Relaxed structures: Fm-3m SrO(100) on I4mm Pb2ZrTiO6(110) [perovskite (100)]

5 cells of SrO(100) on 2 of Pb2ZrTiO6(110), with [031] along [1-10]; the film is strained by +1.8% and −1.3% in the plane and +0.1% along its normal. The learned potential PET-MAD placed the film on the substrate, for up to three pairs of terminations. DFT then relaxed up to 6 Å on each side of the interface, with the rest of the substrate held and the rest of the film rigid, and the same atoms of each slab alone.

The interface (95 O, 20 Pb, 35 Sr, 10 Ti and 10 Zr atoms), relaxed in r2SCAN+rVV10:
170
Lattice="5.5953 5.7694 0 -5.9489 5.7694 0 0 0 50.4" pbc="T T F"
Pb 1.294 1.429 7.199
O -0.969 1.557 7.171
Pb 1.118 7.198 7.199
O -1.146 7.326 7.171
O 1.717 3.702 7.301
Pb -1.679 3.868 7.273
O 1.54 9.471 7.301
Pb -1.856 9.637 7.273
Ti 1.471 4.09 9.124
O -0.027 5.159 9.065
O -2.955 5.53 9.088
O 2.817 5.53 9.088
Ti 1.294 9.859 9.124
O -0.204 10.928 9.065
O -2.34 2.859 9.223
Zr -1.453 6.901 9.165
Zr 4.319 6.901 9.165
O -2.517 8.628 9.223
O 0.627 2.264 9.267
O 0.45 8.033 9.267
O -4.029 3.917 11.133
O 1.743 3.917 11.133
Pb -1.587 4.1 11.227
Pb -1.764 9.869 11.227
O -1.052 1.108 11.255
O -1.229 6.878 11.255
Pb -4.516 7.1 11.282
Pb 1.256 7.1 11.282
Ti -1.277 1.239 13.212
O 0.276 2.449 13.212
O -2.594 2.515 13.212
Zr -4.265 4.136 13.212
Zr 1.508 4.136 13.212
O -2.616 5.418 13.212
O 3.156 5.418 13.212
O -5.667 5.496 13.212
O 0.105 5.496 13.212
Ti -1.454 7.008 13.212
O 0.1 8.218 13.212
O -2.77 8.285 13.212
O -1.081 1.049 15.162
Pb -1.526 4.279 15.221
O -1.258 6.818 15.162
Pb -4.501 7.164 15.221
Pb 1.271 7.164 15.221
Pb -1.703 10.049 15.221
O -4.056 3.934 15.28
O 1.716 3.933 15.28
Zr -1.29 1.251 17.231
O 0.358 2.534 17.231
O -2.692 2.611 17.231
Ti -4.252 4.124 17.231
Ti 1.52 4.124 17.231
O -2.698 5.334 17.231
O 3.074 5.334 17.231
O -5.568 5.4 17.231
O 0.204 5.4 17.231
Zr -1.467 7.021 17.231
O 0.182 8.303 17.231
O -2.869 8.38 17.231
O -4.056 3.934 19.181
O 1.716 3.933 19.181
Pb -1.526 4.279 19.24
Pb -4.501 7.164 19.24
Pb 1.271 7.164 19.24
Pb -1.703 10.049 19.24
O -1.081 1.049 19.299
O -1.258 6.818 19.299
O 0.318 2.469 21.216
Zr 1.552 4.172 21.216
O 3.165 5.478 21.188
Ti -1.477 7.019 21.249
O -2.832 8.242 21.217
O 0.067 8.202 21.189
O -2.547 2.539 21.269
O -2.649 5.408 21.305
O 0.089 5.487 21.252
O -5.571 5.559 21.319
Ti 4.309 6.972 21.287
Zr 1.316 9.837 21.279
Pb -4.445 7.03 22.944
Pb -1.535 4.159 23.144
O -1.331 6.892 23.201
O -0.935 1.221 23.258
O 1.624 4.098 23.284
Pb 1.136 7.076 23.289
O 1.463 9.514 23.338
Pb -1.404 9.891 23.924
Ti 1.488 4.371 25.037
O -2.766 5.144 25.148
O 0.078 5.538 25.244
Zr -0.852 1.283 25.325
Zr -1.733 6.879 25.282
O 3.021 8.247 25.288
O -2.911 8.491 25.266
O -5.568 5.407 25.4
O 3.04 5.457 25.411
O 0.009 8.291 25.354
Ti 1.619 9.43 25.412
O 0.396 2.881 25.485
Sr -1.228 4.127 27.169
O 1.754 9.273 27.338
O -2.128 6.63 27.382
O -0.621 1.581 27.543
Sr 2.26 2.845 27.67
Sr -5.161 5.415 27.831
Sr 2.918 6.149 27.802
Sr -0.162 7.82 27.896
O 0.941 4.891 27.996
O -1.585 9.852 28.12
Sr -0.261 1.835 30.301
Sr -2.59 6.379 30.341
O 2.082 2.799 30.35
O -1.462 4.08 30.437
Sr 0.806 5.173 30.363
O -4.891 5.28 30.356
O 3.063 6.453 30.37
O -0.317 7.563 30.382
Sr 1.936 8.762 30.421
Sr -1.641 9.867 30.456
O -0.199 1.782 32.937
Sr 2.074 2.936 32.937
Sr -1.424 4.09 32.937
Sr -4.923 5.244 32.937
O 0.849 5.244 32.937
O -2.65 6.398 32.937
Sr 3.122 6.398 32.937
Sr -0.376 7.552 32.937
O 1.897 8.706 32.937
O -1.601 9.86 32.937
Sr -0.199 1.782 35.514
O 2.074 2.936 35.514
O -1.424 4.09 35.514
O -4.923 5.244 35.514
Sr 0.849 5.244 35.514
Sr -2.65 6.398 35.514
O 3.122 6.398 35.514
O -0.376 7.552 35.514
Sr 1.897 8.706 35.514
Sr -1.601 9.86 35.514
O -0.199 1.782 38.092
Sr 2.074 2.936 38.092
Sr -1.424 4.09 38.092
Sr -4.923 5.244 38.092
O 0.849 5.244 38.092
O -2.65 6.398 38.092
Sr 3.122 6.398 38.092
Sr -0.376 7.552 38.092
O 1.897 8.706 38.092
O -1.601 9.86 38.092
Sr -0.2 1.785 40.669
O 2.074 2.937 40.668
O -1.425 4.091 40.668
O -4.924 5.245 40.668
Sr 0.849 5.247 40.669
Sr -2.65 6.401 40.669
O 3.122 6.399 40.668
O -0.377 7.553 40.668
Sr 1.897 8.708 40.669
Sr -1.602 9.862 40.669
O -0.198 1.776 43.146
O 0.851 5.238 43.146
O -2.648 6.392 43.146
O 1.899 8.699 43.146
O -1.6 9.853 43.146
Sr 2.073 2.937 43.216
Sr -1.425 4.091 43.216
Sr -4.924 5.245 43.216
Sr 3.122 6.399 43.216
Sr -0.377 7.553 43.216

The strained slab of Fm-3m SrO(100) alone (35 O and 35 Sr atoms), relaxed in r2SCAN+rVV10:
70
Lattice="5.5953 5.7694 0 -5.9489 5.7694 0 0 0 28.8" pbc="T T F"
Sr 2.079 2.924 6.715
Sr -1.42 4.078 6.715
Sr -4.919 5.232 6.715
Sr 3.127 6.386 6.715
Sr -0.372 7.54 6.715
O -0.194 1.768 6.772
O 0.855 5.229 6.772
O -2.644 6.383 6.772
O 1.903 8.691 6.772
O -1.596 9.845 6.772
O 2.079 2.924 9.23
O -1.419 4.078 9.23
O -4.918 5.232 9.23
O 3.127 6.386 9.23
O -0.371 7.539 9.23
Sr -0.195 1.771 9.256
Sr 0.854 5.232 9.256
Sr -2.645 6.386 9.256
Sr 1.902 8.694 9.256
Sr -1.597 9.848 9.256
O -0.194 1.77 11.823
Sr 2.079 2.924 11.823
Sr -1.419 4.078 11.823
Sr -4.918 5.232 11.823
O 0.854 5.232 11.823
O -2.644 6.386 11.823
Sr 3.128 6.386 11.823
Sr -0.371 7.54 11.823
O 1.903 8.694 11.823
O -1.596 9.848 11.823
Sr -0.194 1.77 14.4
O 2.079 2.924 14.4
O -1.419 4.078 14.4
O -4.918 5.232 14.4
Sr 0.854 5.232 14.4
Sr -2.644 6.386 14.4
O 3.128 6.386 14.4
O -0.371 7.54 14.4
Sr 1.903 8.694 14.4
Sr -1.596 9.848 14.4
O -0.194 1.77 16.977
Sr 2.079 2.924 16.977
Sr -1.419 4.078 16.977
Sr -4.918 5.232 16.977
O 0.854 5.232 16.977
O -2.644 6.386 16.977
Sr 3.128 6.386 16.977
Sr -0.371 7.54 16.977
O 1.903 8.694 16.977
O -1.596 9.848 16.977
Sr -0.194 1.773 19.555
O 2.079 2.925 19.554
O -1.42 4.079 19.554
O -4.918 5.233 19.554
Sr 0.854 5.235 19.555
Sr -2.645 6.389 19.555
O 3.127 6.387 19.554
O -0.371 7.541 19.554
Sr 1.902 8.696 19.555
Sr -1.596 9.85 19.555
O -0.192 1.764 22.031
O 0.856 5.226 22.031
O -2.643 6.38 22.031
O 1.904 8.687 22.031
O -1.594 9.841 22.031
Sr 2.079 2.925 22.102
Sr -1.42 4.079 22.102
Sr -4.919 5.233 22.102
Sr 3.127 6.387 22.102
Sr -0.372 7.541 22.102

The interface (95 O, 20 Pb, 35 Sr, 10 Ti and 10 Zr atoms), relaxed in r2SCAN+rVV10:
170
Lattice="5.5953 5.7694 0 -5.9489 5.7694 0 0 0 50.4" pbc="T T F"
O 0.216 2.483 7.134
O -2.659 5.479 7.142
O 3.113 5.479 7.142
O 0.039 8.253 7.134
O -2.594 2.519 7.221
Zr -4.258 4.131 7.218
Zr 1.514 4.131 7.218
O 0.097 5.491 7.199
O -2.771 8.288 7.221
O -0.08 11.26 7.199
Ti -1.272 1.241 7.318
Ti -1.449 7.011 7.318
Pb -1.467 4.229 8.986
Pb -4.43 7.129 9.011
Pb 1.342 7.129 9.011
Pb -1.644 9.998 8.986
O -1.112 1.079 9.113
O -1.289 6.848 9.113
O 1.671 3.965 9.165
O 1.494 9.734 9.165
O -2.873 8.36 11.146
O 2.899 8.36 11.146
O 0.354 2.541 11.183
Ti 1.515 4.126 11.186
O -2.693 5.32 11.179
O 3.079 5.32 11.179
O -5.551 5.396 11.169
O 0.221 5.396 11.169
Zr -1.466 7.015 11.194
Zr 4.306 7.015 11.194
O 0.177 8.31 11.183
Ti 1.338 9.896 11.186
O -4.056 3.934 13.111
O 1.716 3.933 13.111
O -1.081 1.049 13.228
Pb -1.526 4.279 13.169
O -1.258 6.818 13.228
Pb -4.501 7.164 13.169
Pb 1.271 7.164 13.169
Pb -1.703 10.049 13.169
Ti -1.277 1.239 15.179
O 0.276 2.449 15.179
O -2.594 2.515 15.179
Zr -4.265 4.136 15.179
Zr 1.508 4.136 15.179
O -2.616 5.418 15.179
O 3.156 5.418 15.179
O -5.667 5.496 15.179
O 0.105 5.496 15.179
Ti -1.454 7.008 15.179
O 0.1 8.218 15.179
O -2.77 8.285 15.179
O -1.081 1.049 17.129
O -1.258 6.818 17.129
O -4.056 3.934 17.247
O 1.716 3.933 17.247
Pb -1.526 4.279 17.188
Pb -4.501 7.164 17.188
Pb 1.271 7.164 17.188
Pb -1.703 10.049 17.188
Zr -1.29 1.251 19.197
O 0.358 2.534 19.197
O -2.692 2.611 19.197
Ti -4.252 4.124 19.197
Ti 1.52 4.124 19.197
O -2.698 5.334 19.197
O 3.074 5.334 19.197
O -5.568 5.4 19.197
O 0.204 5.4 19.197
Zr -1.467 7.021 19.197
O 0.182 8.303 19.197
O -2.869 8.38 19.197
O 1.724 3.981 21.14
Pb -1.621 4.24 21.212
O 4.566 6.713 21.247
Pb -4.451 7.17 21.176
Pb 1.246 7.214 21.201
O 1.491 9.686 21.177
Pb -1.677 10.039 21.177
O -1.219 6.881 21.256
O -2.493 2.578 23.01
O 0.281 2.459 23.081
O -2.727 5.505 23.068
O -2.838 8.323 23.094
Ti -1.216 1.299 23.152
Zr 1.479 4.142 23.199
Ti -1.586 7 23.171
O 3.121 5.467 23.254
O 0.109 8.176 23.273
O 0.054 5.52 23.352
Zr 1.383 9.843 23.379
O -0.135 11.143 23.42
Pb 4.236 4.747 25.086
Pb 0.696 6.914 25.128
O -1.187 1.273 25.161
O -1.57 7.073 25.167
Pb -1.433 3.534 25.346
O 1.792 3.873 25.259
O 1.883 9.345 25.304
Pb -3.891 7.408 25.359
Sr 1.152 4.412 27.727
Sr -0.112 0.853 27.83
O -1.265 3.264 27.775
Sr -2.475 5.555 27.846
O -3.68 7.792 27.781
Sr 2.061 7.95 27.869
Sr -1.336 8.919 27.912
O 3.341 5.475 27.961
O -0.113 6.679 27.955
O 0.801 10.205 28.075
O -0.029 0.961 30.389
Sr -1.213 3.239 30.395
O 1.055 4.348 30.386
O -2.443 5.545 30.365
Sr 3.308 5.528 30.415
Sr -0.154 6.663 30.419
Sr -3.699 7.843 30.395
O 2.113 7.862 30.393
O -1.421 8.96 30.406
Sr 0.858 10.168 30.455
Sr -0.003 0.919 32.977
O -1.229 3.227 32.977
Sr 1.045 4.381 32.977
Sr -2.454 5.535 32.977
O 3.318 5.535 32.977
O -0.18 6.689 32.977
O -3.679 7.842 32.977
Sr 2.093 7.842 32.977
Sr -1.405 8.996 32.977
O 0.868 10.15 32.977
O -0.003 0.919 35.555
Sr -1.229 3.227 35.555
O 1.045 4.381 35.555
O -2.454 5.535 35.555
Sr 3.318 5.535 35.555
Sr -0.18 6.689 35.555
Sr -3.679 7.842 35.555
O 2.093 7.842 35.555
O -1.405 8.996 35.555
Sr 0.868 10.15 35.555
Sr -0.003 0.919 38.132
O -1.229 3.227 38.132
Sr 1.045 4.381 38.132
Sr -2.454 5.535 38.132
O 3.318 5.535 38.132
O -0.18 6.689 38.132
O -3.679 7.842 38.132
Sr 2.093 7.842 38.132
Sr -1.405 8.996 38.132
O 0.868 10.15 38.132
O -0.004 0.92 40.709
Sr -1.229 3.23 40.71
O 1.044 4.382 40.709
O -2.454 5.535 40.709
Sr 3.318 5.537 40.71
Sr -0.181 6.691 40.71
Sr -3.679 7.845 40.71
O 2.093 7.843 40.709
O -1.406 8.997 40.709
Sr 0.868 10.153 40.71
O -1.227 3.221 43.186
O 3.32 5.528 43.186
O -0.179 6.682 43.186
O -3.677 7.836 43.186
O 0.87 10.144 43.186
Sr -0.004 0.92 43.257
Sr 1.044 4.382 43.257
Sr -2.455 5.536 43.257
Sr 2.092 7.843 43.257
Sr -1.406 8.997 43.257
